Relaxed point defects in Ti5Si (R32)

Each is one defect in a periodic cell, named by the atoms that it adds and removes. Nearby atoms may have rearranged, and its site needn't be the most stable one. Unless it was free, the lattice is the bulk crystal's, which may come from another functional.

One interstitial F atom (FSi12Ti60), relaxed in LDA with the lattice free:
73
Lattice="4.9289 8.4838 -0.0372 4.9856 -8.5165 0.0417 0.0506 -16.941 -13.0279" pbc="T T T"
Ti 3.062 -16.931 -13.005
Ti 1.025 -15.252 -13.004
Ti 3.495 -14.332 -12.994
F 3.963 -12.472 -11.992
Ti 7.456 -12.715 -11.075
Ti 4.982 -8.517 -11.09
Ti 5.011 -16.977 -11.042
Ti 2.252 -12.67 -10.987
Si 7.485 -18.363 -10.857
Si 7.457 -9.893 -10.867
Si 5.209 -14.327 -10.779
Si 9.893 -14.129 -10.836
Ti 4.924 -19.793 -10.604
Ti 7.549 -15.61 -10.62
Ti 2.499 -15.542 -10.639
Ti 5.007 -11.356 -10.593
Ti 3.535 -13.867 -8.719
Ti 5.98 -13.018 -8.656
Ti 3.036 -11.301 -8.697
Ti 7.952 -11.303 -8.678
Ti 1.015 -9.642 -8.696
Ti 5.984 -9.597 -8.686
Ti 3.505 -8.746 -8.688
Ti 5.491 -7.034 -8.715
Ti 5.925 -4.473 -8.663
Ti 3.528 -17.233 -8.644
Ti 5.556 -15.611 -8.6
Ti 8.451 -13.87 -8.648
Ti 4.988 -11.296 -6.72
Ti 7.457 -7.066 -6.722
Ti 2.505 -7.044 -6.721
Ti 4.933 -2.826 -6.734
Si 2.545 -12.731 -6.499
Si 7.471 -12.726 -6.487
Si 5.001 -8.462 -6.517
Si 4.951 0 -6.531
Ti 5.001 -14.154 -6.275
Ti 2.492 -9.892 -6.307
Ti 7.468 -9.908 -6.286
Ti 4.968 -5.663 -6.31
Ti 3.499 -8.197 -4.358
Ti 3.02 -5.635 -4.356
Ti 5.96 -3.973 -4.362
Ti 3.476 -3.074 -4.356
Ti 5.472 -1.402 -4.36
Ti 3.464 0.299 -4.356
Ti 5.988 -12.453 -4.333
Ti 3.51 -11.568 -4.326
Ti 5.515 -9.883 -4.341
Ti 1.01 -7.315 -4.325
Ti 5.978 -7.325 -4.312
Ti 7.982 -5.657 -4.339
Ti 4.958 -5.659 -2.366
Ti 2.486 -1.398 -2.389
Ti 7.399 -1.381 -2.429
Ti 4.935 2.89 -2.403
Si 5.034 -11.301 -2.166
Si 2.508 -7.066 -2.174
Si 4.965 -2.823 -2.18
Si 2.483 1.448 -2.158
Ti 2.528 -4.262 -1.996
Ti 7.393 -4.24 -2.013
Ti 4.934 0.018 -1.976
Ti 4.968 -8.515 -1.942
Ti 8.447 -2.518 -0.116
Ti 5.595 4.253 -0.087
Ti 3.474 -5.929 0.019
Ti 5.473 -4.255 0.017
Ti 3.475 -2.558 -0.002
Ti 1.024 -1.657 -0.005
Ti 5.954 -1.693 -0.002
Ti 7.945 0.008 -0.027
Ti 5.936 1.691 -0.03
